Relaxed structures from a DFT study of an O vacancy near the interface of Al2O3 on GaN(0001)

They can include metastable forms and reference structures, such as a clean host or a free molecule. Learned potentials proposed many of the starting structures, and made any amorphous part.

A periodic cell (Al52Ga75H4N75O78, charge +1, net moment 1 μB), relaxed in r2SCAN:
284
Lattice="11.4785 0 0 -0.4415 11.47 0 -0.3313 -0.3754 23.6772" pbc="T T T"
N 7.902 5.507 0.036
N 0.818 10.096 0.032
N 8.775 2.465 0.128
N 2.565 4.007 0.077
N 10.99 4.785 0.137
N 6.986 8.565 0.138
N 6.563 0.184 0.23
N 0.362 1.691 0.195
N 4.772 6.275 0.171
N 1.709 7.067 0.244
N 3.928 9.377 0.174
N 10.073 7.832 0.286
N 9.176 10.883 0.303
Ga 5.185 1.49 0.673
Ga 2.179 2.198 0.706
Ga 7.394 3.749 0.684
Ga 2.567 10.637 0.736
Ga 10.506 3.009 0.788
Ga 4.342 4.481 0.763
Ga 1.259 5.249 0.807
Ga 9.611 6.009 0.813
Ga 6.585 6.762 0.768
Ga 3.503 7.587 0.815
Ga 0.367 8.365 0.832
Ga 5.691 9.837 0.821
Ga 10.988 11.339 0.804
Ga 8.323 0.735 0.858
Ga 8.706 9.078 0.89
N 5.195 1.449 2.656
N 2.123 2.207 2.67
N 10.516 2.976 2.731
N 7.407 3.735 2.674
N 4.319 4.495 2.714
N 1.244 5.267 2.743
N 6.543 6.79 2.725
N 3.448 7.568 2.748
N 2.552 10.629 2.698
N 10.966 11.377 2.742
N 8.299 0.696 2.781
N 9.627 6.017 2.756
N 0.367 8.334 2.764
N 8.734 9.088 2.808
N 5.659 9.858 2.755
Ga 3.441 0.94 3.339
Ga 5.651 3.219 3.334
Ga 6.516 0.188 3.363
Ga 0.364 1.698 3.363
Ga 8.737 2.489 3.372
Ga 2.559 3.979 3.363
Ga 10.956 4.753 3.391
Ga 7.851 5.504 3.362
Ga 4.773 6.28 3.356
Ga 1.685 7.049 3.393
Ga 10.072 7.805 3.392
Ga 6.965 8.571 3.403
Ga 3.878 9.362 3.366
Ga 0.808 10.115 3.4
Ga 9.19 10.884 3.396
N 6.512 0.179 5.31
N 3.417 0.934 5.296
N 0.342 1.69 5.317
N 8.734 2.471 5.325
N 5.638 3.223 5.291
N 2.534 3.981 5.32
N 10.939 4.747 5.341
N 7.843 5.514 5.313
N 4.753 6.289 5.308
N 1.661 7.04 5.34
N 10.061 7.804 5.339
N 6.962 8.584 5.343
N 3.861 9.354 5.315
N 0.781 10.102 5.343
N 9.182 10.877 5.342
Ga 8.284 0.678 5.948
Ga 5.178 1.444 5.938
Ga 4.308 4.499 5.923
Ga 6.523 6.793 5.947
Ga 5.627 9.864 5.949
Ga 11.386 -0.088 5.989
Ga 2.096 2.197 5.97
Ga 10.502 2.96 5.974
Ga 7.398 3.735 5.951
Ga 1.218 5.26 5.986
Ga 9.606 6.022 5.963
Ga 3.427 7.566 5.951
Ga 0.341 8.318 5.985
Ga 8.741 9.087 5.968
Ga 2.541 10.626 5.969
N -0.091 -0.102 7.946
N 8.277 0.661 7.898
N 5.151 1.442 7.884
N 2.07 2.193 7.932
N 10.493 2.946 7.935
N 7.386 3.732 7.904
N 4.289 4.507 7.869
N 9.587 6.016 7.914
N 6.518 6.807 7.892
N 3.407 7.569 7.904
N 0.329 8.306 7.939
N 8.747 9.08 7.918
N 5.612 9.869 7.895
N 2.518 10.621 7.918
N 1.192 5.258 7.958
Ga 6.496 0.191 8.522
Ga 8.712 2.441 8.528
Ga 5.602 3.222 8.493
Ga 2.541 3.974 8.528
Ga 7.821 5.525 8.545
Ga 4.746 6.295 8.485
Ga 6.959 8.61 8.504
Ga 3.847 9.359 8.539
Ga 3.397 0.925 8.569
Ga 0.317 1.666 8.622
Ga 10.879 4.74 8.571
Ga 1.657 7.052 8.575
Ga 10.048 7.782 8.581
Ga 0.775 10.076 8.602
Ga 9.172 10.87 8.561
N 5.57 3.231 10.43
N 4.747 6.311 10.417
N 6.96 8.657 10.44
N 6.466 0.232 10.459
N 3.357 0.925 10.529
N 8.69 2.44 10.467
N 2.548 3.971 10.49
N 10.832 4.731 10.548
N 7.778 5.53 10.51
N 10.043 7.744 10.542
N 3.829 9.373 10.489
N 9.181 10.871 10.507
N 0.287 1.636 10.632
N 1.668 7.024 10.568
N 0.78 10.011 10.566
Ga 7.341 3.714 11.007
Ga 4.319 4.548 11.04
Ga 1.178 5.212 10.993
Ga 5.614 9.923 11.044
Ga 5.126 1.472 11.122
Ga 6.48 6.867 11.057
Ga 3.459 7.585 11.086
Ga 8.742 9.099 11.083
Ga 8.245 0.653 11.16
Ga 2.068 2.21 11.173
Ga 10.403 2.927 11.151
Ga 2.507 10.613 11.208
Ga 9.5 6.009 11.258
Ga 0.31 8.235 11.255
Ga -0.551 11.256 11.258
H 8.252 0.558 12.689
O 7.199 3.387 12.815
O 1.014 5.026 12.826
O 6.533 7.395 12.827
O 4.631 4.679 12.919
O 3.868 7.511 12.897
O 9.028 8.937 12.918
O 5.345 10.067 12.874
O 4.883 1.651 12.976
O 1.762 2.485 13.015
O -0.297 10.647 13.039
O 10.238 3.072 13.114
O 8.984 6.105 13.142
O 2.525 10.878 13.094
O 0.187 7.838 13.181
Al 5.503 3.207 13.684
Al 8.088 7.658 13.661
Al 0.387 3.596 13.759
Al 5.259 8.438 13.784
Al 8.53 2.981 13.917
Al 4.012 6.058 13.902
Al 0.809 6.362 13.938
Al 4.186 11.047 13.876
Al 10.517 9.194 14.047
Al 1.039 11.145 14.235
Al 2.668 2.455 14.532
O 8.555 1.356 14.707
O 2.405 6.164 14.748
O -0.352 5.184 14.832
Al 9.376 5.729 14.891
O 6.908 8.646 14.852
O 4.222 9.481 14.931
O 0.274 0.836 14.988
O 4.025 3.492 15.019
O 6.53 2.899 15.098
O 5.104 6.791 15.062
O 9.613 7.601 15.103
O 2.806 0.801 15.207
O 8.636 4.148 15.248
O 0.656 9.672 15.225
O 9.366 10.249 15.197
O 5.338 0.505 15.268
Al 10.041 0.515 15.283
O 1.225 3.177 15.346
Al 6.948 1.138 15.566
Al 7.902 9.65 15.951
Al 6.459 7.354 16.14
Al 4.04 0.746 16.497
Al 0.551 1.878 16.534
Al 2.403 6.447 16.503
Al 7.377 3.592 16.595
Al 4.025 9.171 16.614
O 7.127 11.076 16.563
Al 4.37 3.907 16.716
Al -0.2 4.982 16.653
O 10.254 1.398 16.79
O 2.548 8.193 16.779
O 9.656 5.804 16.899
O 0.74 6.378 16.927
Al 0.961 9.13 16.868
Al 9.601 7.596 17.02
O 7.947 8.261 17.071
O 6.896 1.903 17.196
O 5.289 8.108 17.328
O 4.027 2.287 17.419
O 5.968 4.483 17.367
O 3.27 5.177 17.391
O 10.765 8.876 17.415
O -0.039 3.452 17.522
O 3.902 10.752 17.473
O 1.53 1.125 17.791
O 8.64 3.759 17.908
Al 7.324 0.497 18.093
Al 9.725 2.408 18.109
O 1.571 9.806 18.457
Al 9.095 5.352 18.692
O 8.667 1.162 18.913
O 9.718 7.193 18.965
Al 5.085 7.715 19.049
Al 1.565 -0.04 19.116
Al 10.281 9.264 19.112
Al 3.554 2.364 19.169
Al 5.96 4.702 19.217
O 5.931 10.931 19.196
O 2.229 3.618 19.302
Al 2.972 5.321 19.35
O -0.573 10.952 19.32
Al 0.398 3.49 19.405
O 10.784 4.963 19.378
O 4.693 6.029 19.374
O 1.723 6.631 19.445
O 3.761 8.833 19.428
O 8.711 10.094 19.38
Al 4.117 10.669 19.362
O 3.391 0.612 19.574
O 10.793 2.112 19.551
Al 1.958 8.439 19.648
O 4.984 3.293 19.727
O 7.584 5.248 19.71
Al 10.003 0.467 19.79
Al -0.161 6.653 19.794
O 6.496 8.181 19.917
Al 7.107 9.781 19.866
O 0.128 8.464 20.069
O 1.608 -0.276 21.123
O 0.608 3.698 21.298
O 3.115 5.125 21.268
O 4.006 10.638 21.306
O 6.798 2.07 21.378
O 9.424 0.628 21.489
O 3.456 2.299 21.467
O 5.863 4.81 21.549
O 10.787 6.304 21.531
O 2.056 8.657 21.463
Al 5.344 2.968 21.625
O 9.018 3.86 21.57
O 7.24 9.813 21.639
Al 3.175 0.457 21.676
Al 7.658 5.159 21.668
O 8.042 6.956 21.71
O 4.853 7.652 21.727
O 10.053 9.264 21.742
Al 0.497 9.608 21.762
Al 8.414 2.132 21.923
Al 2.292 3.66 21.882
Al 10.652 4.525 21.947
Al 6.653 8.105 21.873
Al 4.517 5.912 21.996
Al 3.684 9.013 21.997
Al 9.659 7.53 22.138
Al 8.787 10.467 22.17
H 6.276 -0.218 22.886
H -0.003 1.287 22.852
H 1.372 6.721 22.901
N 3.118 0.529 23.636
N 5.292 2.88 23.648

A periodic cell (Al52Ga75H4N75O78), relaxed in r2SCAN:
284
Lattice="11.4785 0 0 -0.4415 11.47 0 -0.3313 -0.3754 23.6772" pbc="T T T"
N 0.776 10.069 0.032
N 8.726 2.437 0.123
N 2.511 3.988 0.076
N 10.937 4.76 0.132
N 7.835 5.468 0.063
N 6.523 0.158 0.24
N 0.321 1.673 0.192
N 4.731 6.247 0.188
N 6.941 8.539 0.174
N 3.894 9.352 0.208
N 1.674 7.048 0.266
N 10.019 7.824 0.256
N 9.141 10.881 0.277
Ga 5.136 1.459 0.679
Ga 2.142 2.181 0.699
Ga 7.338 3.712 0.687
Ga 2.523 10.607 0.746
Ga 10.461 2.994 0.774
Ga 4.292 4.45 0.755
Ga 1.208 5.228 0.795
Ga 9.565 5.998 0.786
Ga 6.539 6.734 0.783
Ga 3.466 7.561 0.827
Ga 0.313 8.336 0.812
Ga 5.656 9.817 0.839
Ga 10.952 11.322 0.786
Ga 8.286 0.714 0.853
Ga 8.676 9.069 0.871
N 5.175 1.434 2.672
N 2.104 2.196 2.674
N 10.493 2.965 2.728
N 7.386 3.719 2.686
N 4.299 4.482 2.719
N 1.221 5.258 2.743
N 9.604 6.013 2.747
N 6.522 6.782 2.743
N 2.531 10.617 2.713
N 10.944 11.371 2.734
N 8.278 0.686 2.782
N 3.431 7.561 2.763
N 0.342 8.326 2.757
N 8.716 9.09 2.802
N 5.64 9.854 2.774
Ga 3.422 0.931 3.344
Ga 5.629 3.208 3.334
Ga 6.501 0.183 3.373
Ga 0.347 1.691 3.354
Ga 8.719 2.477 3.37
Ga 2.54 3.97 3.357
Ga 10.934 4.747 3.375
Ga 7.835 5.493 3.354
Ga 4.753 6.268 3.356
Ga 1.664 7.043 3.38
Ga 10.05 7.802 3.379
Ga 6.951 8.568 3.4
Ga 3.862 9.356 3.373
Ga 0.784 10.108 3.391
Ga 9.173 10.882 3.393
N 6.519 0.188 5.327
N 3.422 0.94 5.308
N 0.347 1.695 5.317
N 8.738 2.471 5.329
N 5.64 3.224 5.298
N 2.541 3.983 5.319
N 10.944 4.753 5.334
N 7.847 5.517 5.312
N 4.757 6.293 5.31
N 1.668 7.052 5.33
N 10.062 7.817 5.334
N 6.964 8.597 5.345
N 3.868 9.364 5.328
N 0.782 10.116 5.339
N 9.182 10.893 5.346
Ga 7.404 3.736 5.944
Ga 4.317 4.504 5.92
Ga 9.612 6.031 5.946
Ga 6.529 6.804 5.933
Ga 3.436 7.574 5.945
Ga 11.39 -0.079 5.99
Ga 8.287 0.688 5.972
Ga 5.184 1.449 5.952
Ga 2.101 2.203 5.972
Ga 10.507 2.965 5.965
Ga 1.231 5.271 5.963
Ga 0.351 8.331 5.967
Ga 8.742 9.104 5.961
Ga 5.635 9.878 5.964
Ga 2.543 10.632 5.972
N 8.294 0.691 7.935
N 5.177 1.457 7.903
N 2.095 2.209 7.942
N 10.52 2.965 7.931
N 7.412 3.74 7.899
N 4.324 4.525 7.868
N 1.239 5.285 7.931
N 9.619 6.04 7.9
N 6.547 6.834 7.877
N 3.445 7.592 7.898
N 0.37 8.337 7.919
N 8.765 9.12 7.911
N 5.642 9.903 7.918
N 2.539 10.638 7.924
N -0.071 -0.079 7.953
Ga 5.631 3.239 8.502
Ga 2.578 3.997 8.518
Ga 10.937 4.764 8.523
Ga 7.84 5.538 8.504
Ga 4.783 6.316 8.483
Ga 10.084 7.83 8.527
Ga 6.986 8.631 8.511
Ga 3.875 9.382 8.545
Ga 6.514 0.222 8.581
Ga 3.426 0.936 8.579
Ga 0.341 1.686 8.629
Ga 8.746 2.474 8.55
Ga 1.696 7.08 8.558
Ga 0.799 10.103 8.614
Ga 9.198 10.902 8.585
N 5.621 3.26 10.436
N 4.817 6.34 10.41
N 7.006 8.681 10.447
N 6.491 0.287 10.548
N 3.398 0.932 10.539
N 8.758 2.499 10.508
N 2.608 4 10.477
N 10.934 4.782 10.49
N 7.826 5.54 10.459
N 1.738 7.071 10.543
N 10.107 7.823 10.469
N 3.879 9.407 10.491
N 9.224 10.925 10.536
N 0.324 1.676 10.645
N 0.813 10.055 10.583
Ga 7.383 3.745 11.022
Ga 4.374 4.583 11.049
Ga 1.265 5.266 10.988
Ga 9.582 6.074 11.031
Ga 2.123 2.235 11.143
Ga 10.491 3.013 11.149
Ga 6.557 6.882 11.071
Ga 3.535 7.615 11.09
Ga 8.789 9.139 11.082
Ga 5.66 9.939 11.076
Ga 8.299 0.708 11.203
Ga 5.116 1.545 11.2
Ga 0.369 8.267 11.245
Ga 2.549 10.621 11.232
Ga -0.059 -0.175 11.322
H 8.35 0.688 12.739
O 7.174 3.416 12.849
O 1.217 5.119 12.834
O 4.705 4.785 12.905
O 9.254 6.151 12.9
O 6.767 7.293 12.851
O 4.013 7.54 12.876
O 9.133 8.993 12.888
O 5.45 9.953 12.906
O 4.636 2.009 12.988
O 1.888 2.441 12.981
O 10.491 3.412 13.121
O 0.315 7.898 13.14
O -0.205 10.748 13.121
O 2.609 10.783 13.124
Al 8.347 7.625 13.69
Al 5.503 3.364 13.763
Al 0.768 3.622 13.785
Al 5.482 8.32 13.839
Al 9.867 4.942 13.939
Al 4.091 6.11 13.903
Al 0.957 6.474 13.966
Al 4.218 10.755 13.958
Al 10.59 9.255 14.087
Al 8.166 2.903 14.199
Al 3.002 2.29 14.394
Al 1.147 11.13 14.392
O 8.575 1.326 14.83
O -0.127 5.206 14.842
O 2.533 6.226 14.759
O 7.066 8.526 14.869
O 5.469 0.464 14.995
O 4.164 3.547 15.038
O 5.217 6.781 15.037
O 9.731 7.752 14.971
O 4.376 9.335 15.003
O 8.782 4.281 15.079
O 3.014 0.689 15.241
O 0.417 0.804 15.217
O 6.677 2.969 15.211
O 9.419 10.334 15.244
O 1.532 3.094 15.308
O 0.69 9.599 15.281
Al 10.15 0.583 15.407
Al 6.941 1.09 15.669
Al 7.951 9.649 15.94
Al 6.593 7.171 16.235
Al 7.404 4.562 16.444
Al 4.418 0.805 16.529
Al 2.476 6.516 16.498
Al 0.677 2.086 16.629
O 0.747 6.747 16.644
O 7.145 11.04 16.58
Al -0.201 5.258 16.676
Al 9.63 7.653 16.735
Al 4.145 9.133 16.694
O 10.309 1.703 16.758
Al 4.256 3.906 16.775
O 2.675 8.207 16.868
Al 0.948 8.904 16.907
O 8.046 8.305 17.092
O 6.074 1.408 17.227
O 9.783 5.989 17.214
O 3.735 2.317 17.331
O 3.154 5.195 17.425
O 5.376 8.021 17.381
O 0.181 3.751 17.483
O 5.825 4.375 17.458
O 10.733 8.78 17.516
O 3.977 10.723 17.476
O 8.515 3.934 17.77
Al 9.433 2.495 18.039
Al 7.069 0.331 18.112
O 1.424 1.401 18.149
O 1.536 9.798 18.458
O 8.451 1.165 18.706
Al 9.038 5.504 18.829
Al 3.285 2.29 19.044
Al 5.066 7.638 19.084
Al 1.466 -0.073 19.169
Al 10.165 9.175 19.19
Al 5.849 4.589 19.263
O 5.856 10.782 19.304
O -0.689 10.958 19.283
O 10.51 2.219 19.435
Al 0.293 3.475 19.359
O 2.134 3.659 19.415
Al 2.884 5.314 19.397
O 4.607 5.977 19.439
O 1.623 6.631 19.415
O 3.74 8.779 19.443
O 8.613 10.129 19.37
Al 4.046 10.618 19.383
O 9.614 7.269 19.472
Al 9.833 0.48 19.646
O 3.348 0.558 19.599
O 10.686 4.965 19.557
O 4.789 3.209 19.73
Al 1.932 8.439 19.667
O 7.486 5.179 19.765
Al 7.066 9.671 19.905
Al -0.201 6.667 19.959
O 6.479 8.069 19.971
O 0.138 8.512 20.137
O 1.54 -0.313 21.129
O 0.503 3.547 21.322
O 2.991 5.143 21.325
O 3.945 10.601 21.342
O 9.304 0.628 21.39
O 6.718 2.059 21.366
O 2.043 8.611 21.495
O 3.367 2.246 21.559
Al 5.215 2.896 21.591
O 8.938 3.838 21.608
O 5.757 4.735 21.559
Al 3.116 0.422 21.679
Al 7.56 5.096 21.691
O 10.857 6.29 21.688
O 9.991 9.257 21.725
O 7.208 9.742 21.669
O 7.969 6.874 21.782
O 4.811 7.615 21.768
Al 0.457 9.56 21.756
Al 8.335 2.117 21.913
Al 2.202 3.615 21.853
Al 10.599 4.486 21.913
Al 6.608 8.043 21.917
Al 4.441 5.875 22.004
Al 3.655 8.981 22.032
Al 9.599 7.497 22.071
Al 8.743 10.473 22.132
H -0.029 1.288 22.847
H 6.228 -0.249 22.897
H 1.337 6.694 22.923
N 3.068 0.489 23.659
N 5.239 2.839 23.664

A periodic cell (Al52Ga75H4N75O78, charge +2), relaxed in r2SCAN:
284
Lattice="11.4785 0 0 -0.4415 11.47 0 -0.3313 -0.3754 23.6772" pbc="T T T"
N 7.862 5.504 0.03
N 8.739 2.463 0.116
N 2.524 4.018 0.103
N 10.957 4.794 0.145
N 6.956 8.558 0.143
N 0.793 10.117 0.066
N 6.537 0.182 0.233
N 0.336 1.7 0.206
N 4.75 6.276 0.167
N 3.894 9.375 0.179
N 1.68 7.074 0.251
N 10.049 7.84 0.271
N 9.157 10.893 0.3
Ga 5.163 1.497 0.685
Ga 2.157 2.204 0.727
Ga 7.357 3.746 0.686
Ga 10.472 3.014 0.788
Ga 4.317 4.478 0.765
Ga 1.227 5.258 0.824
Ga 9.575 6.017 0.81
Ga 6.556 6.757 0.779
Ga 3.478 7.584 0.824
Ga 0.34 8.37 0.839
Ga 5.662 9.837 0.824
Ga 2.55 10.644 0.767
Ga 10.962 11.356 0.829
Ga 8.296 0.737 0.862
Ga 8.684 9.084 0.888
N 5.188 1.452 2.671
N 2.115 2.211 2.69
N 10.503 2.981 2.733
N 7.399 3.738 2.68
N 4.312 4.499 2.721
N 6.534 6.795 2.734
N 2.546 10.632 2.723
N 8.288 0.699 2.786
N 1.232 5.274 2.757
N 9.614 6.026 2.755
N 3.441 7.573 2.757
N 0.355 8.341 2.771
N 8.725 9.096 2.809
N 5.649 9.862 2.76
N 10.954 11.385 2.761
Ga 5.644 3.223 3.342
Ga 6.508 0.191 3.375
Ga 3.437 0.946 3.356
Ga 0.356 1.708 3.375
Ga 8.727 2.491 3.379
Ga 2.553 3.986 3.372
Ga 10.944 4.76 3.392
Ga 7.843 5.507 3.367
Ga 4.765 6.282 3.364
Ga 1.677 7.056 3.399
Ga 10.061 7.812 3.397
Ga 6.956 8.578 3.41
Ga 3.875 9.365 3.382
Ga 0.8 10.121 3.412
Ga 9.178 10.891 3.407
N 6.52 0.183 5.327
N 3.429 0.94 5.317
N 0.353 1.7 5.331
N 8.741 2.472 5.336
N 5.647 3.226 5.304
N 2.547 3.989 5.331
N 10.949 4.755 5.346
N 7.853 5.519 5.32
N 4.764 6.295 5.318
N 1.672 7.048 5.346
N 10.069 7.814 5.347
N 3.875 9.361 5.335
N 6.968 8.596 5.355
N 0.792 10.111 5.357
N 9.186 10.888 5.357
Ga 4.323 4.505 5.931
Ga 6.535 6.801 5.947
Ga -0.083 -0.08 5.993
Ga 8.286 0.685 5.971
Ga 5.191 1.448 5.957
Ga 2.111 2.206 5.979
Ga 10.51 2.969 5.975
Ga 7.409 3.738 5.956
Ga 1.233 5.268 5.987
Ga 9.618 6.028 5.964
Ga 3.438 7.572 5.956
Ga 0.355 8.324 5.987
Ga 8.749 9.097 5.973
Ga 5.638 9.876 5.977
Ga 2.554 10.631 5.983
N 8.286 0.672 7.934
N 5.178 1.446 7.911
N 2.106 2.203 7.948
N 10.518 2.958 7.939
N 7.415 3.733 7.913
N 4.326 4.516 7.881
N 9.62 6.021 7.92
N 6.551 6.819 7.895
N 3.434 7.575 7.909
N 0.366 8.311 7.946
N 8.774 9.096 7.928
N 5.637 9.887 7.939
N 2.548 10.626 7.94
N -0.068 -0.092 7.955
N 1.23 5.268 7.966
Ga 8.745 2.452 8.542
Ga 5.634 3.226 8.505
Ga 2.582 3.986 8.536
Ga 7.849 5.526 8.531
Ga 4.779 6.31 8.484
Ga 6.99 8.617 8.512
Ga 6.509 0.21 8.588
Ga 3.429 0.929 8.586
Ga 0.348 1.682 8.607
Ga 10.924 4.748 8.564
Ga 1.695 7.058 8.586
Ga 10.081 7.795 8.56
Ga 3.869 9.353 8.562
Ga 0.801 10.084 8.6
Ga 9.195 10.888 8.568
N 5.624 3.234 10.445
N 4.806 6.335 10.409
N 8.748 2.45 10.495
N 2.618 3.986 10.505
N 7.832 5.519 10.499
N 10.094 7.762 10.521
N 7.014 8.662 10.456
N 3.861 9.351 10.521
N 9.22 10.902 10.523
N 6.47 0.264 10.573
N 3.392 0.92 10.56
N 0.334 1.664 10.611
N 10.908 4.74 10.552
N 1.724 7.03 10.598
N 0.815 10.021 10.573
Ga 7.391 3.713 11.01
Ga 4.395 4.575 11.044
Ga 1.246 5.216 11.017
Ga 6.544 6.855 11.051
Ga 8.803 9.119 11.059
Ga 5.647 9.908 11.053
Ga -0.052 -0.165 11.23
Ga 8.287 0.673 11.199
Ga 5.097 1.541 11.218
Ga 2.111 2.226 11.158
Ga 10.472 2.948 11.151
Ga 9.567 6.016 11.184
Ga 3.522 7.558 11.157
Ga 0.357 8.238 11.232
Ga 2.549 10.601 11.212
H 8.359 0.619 12.745
O 7.287 3.313 12.839
O 4.902 4.826 12.846
O 6.695 7.338 12.834
O 1.153 5.032 12.869
O 9.171 9.004 12.906
O 5.373 9.876 12.883
O 4.589 2.103 13.037
O 1.819 2.43 12.998
O 9.143 6.152 13.043
O 3.957 7.368 12.977
O -0.163 10.814 13.032
O 2.623 10.809 13.121
O 10.363 3.101 13.155
O 0.248 7.886 13.228
Al 8.244 7.705 13.617
Al 5.637 3.386 13.691
Al 0.576 3.554 13.795
Al 5.373 8.261 13.757
Al 8.679 2.974 13.882
Al 0.922 6.395 13.946
Al 10.694 9.378 13.946
Al 4.21 10.688 13.954
Al 4.09 5.89 14.054
Al 1.641 -0.189 14.271
Al 3.022 2.462 14.34
Al 9.518 5.722 14.73
O 8.687 1.45 14.843
O 6.967 8.651 14.836
O 4.113 3.926 14.941
O -0.26 5.204 14.866
O 2.454 6.253 14.852
O 5.517 0.361 14.967
O 0.413 0.905 15.048
O 4.294 9.25 15.02
O 8.521 4.318 15.079
O 5.35 6.656 15.109
O 9.378 7.475 15.136
O 9.49 10.257 15.144
O 3.038 0.855 15.212
O 6.528 2.85 15.195
O 0.708 9.774 15.218
Al 10.185 0.524 15.346
O 1.488 3.184 15.325
Al 7.018 1.053 15.532
Al 8.047 9.606 15.898
Al 6.328 7.616 16.217
Al 7.357 3.83 16.436
Al 4.49 0.875 16.451
O 7.291 11.035 16.517
Al 0.729 1.981 16.556
Al 2.3 6.52 16.595
Al 4.32 4.084 16.707
Al -0.243 5.036 16.7
Al 3.919 9.21 16.711
O 10.442 1.293 16.88
O 9.576 5.727 16.906
O 2.44 8.26 16.851
Al 0.875 9.21 16.875
O 0.622 6.477 16.983
Al 9.537 7.511 17.087
O 7.855 8.181 17.064
O 6.213 1.412 17.156
O 3.892 2.447 17.208
O 5.973 4.573 17.335
O -0.067 3.47 17.443
O 3.217 5.286 17.442
O 5.168 8.132 17.419
O 10.645 8.903 17.359
O 3.92 10.819 17.444
O 8.535 3.657 17.75
Al 9.692 2.373 18.007
Al 7.201 0.337 18.053
O 1.59 1.414 18.062
O 1.481 9.905 18.451
O 8.546 1.153 18.734
Al 9.04 5.278 18.689
Al 3.291 2.34 18.888
O 9.638 7.126 18.929
Al 10.277 9.363 19.072
Al 1.535 0.031 19.211
Al 4.996 7.723 19.156
O 5.905 10.801 19.222
O 2.125 3.691 19.292
Al 5.872 4.665 19.263
O 10.737 4.937 19.328
O 8.669 10.098 19.315
O -0.629 11.048 19.305
Al 0.329 3.464 19.41
Al 2.92 5.328 19.404
O 4.639 6.031 19.419
O 3.673 8.877 19.428
Al 4.086 10.707 19.383
O 10.617 2.171 19.529
O 1.682 6.654 19.458
O 3.393 0.647 19.595
O 4.784 3.29 19.632
Al 1.874 8.474 19.637
Al 9.866 0.502 19.718
O 7.546 5.152 19.682
Al -0.218 6.645 19.754
O 6.479 8.113 19.928
Al 7.107 9.7 19.878
O 0.053 8.459 19.972
O 1.567 -0.226 21.142
O 6.732 2.112 21.323
O 0.547 3.66 21.305
O 3.044 5.134 21.303
O 3.963 10.65 21.326
O 9.309 0.625 21.424
O 5.803 4.791 21.487
O 10.749 6.292 21.495
O 1.973 8.7 21.455
O 3.41 2.313 21.571
Al 5.231 2.944 21.57
O 8.978 3.858 21.576
O 7.254 9.76 21.637
Al 3.159 0.494 21.705
Al 7.612 5.131 21.67
O 8.016 6.927 21.701
O 4.794 7.661 21.701
O 10.054 9.282 21.732
Al 0.463 9.668 21.826
Al 8.339 2.14 21.912
Al 2.237 3.655 21.908
Al 6.623 8.075 21.895
Al 10.612 4.518 21.961
Al 4.47 5.907 21.992
Al 3.619 9.026 22.005
Al 9.635 7.527 22.121
Al 8.77 10.478 22.17
H 6.241 -0.218 22.889
H -0.014 1.298 22.862
H 1.345 6.719 22.908
N 5.265 2.88 23.648
N 3.091 0.527 23.665
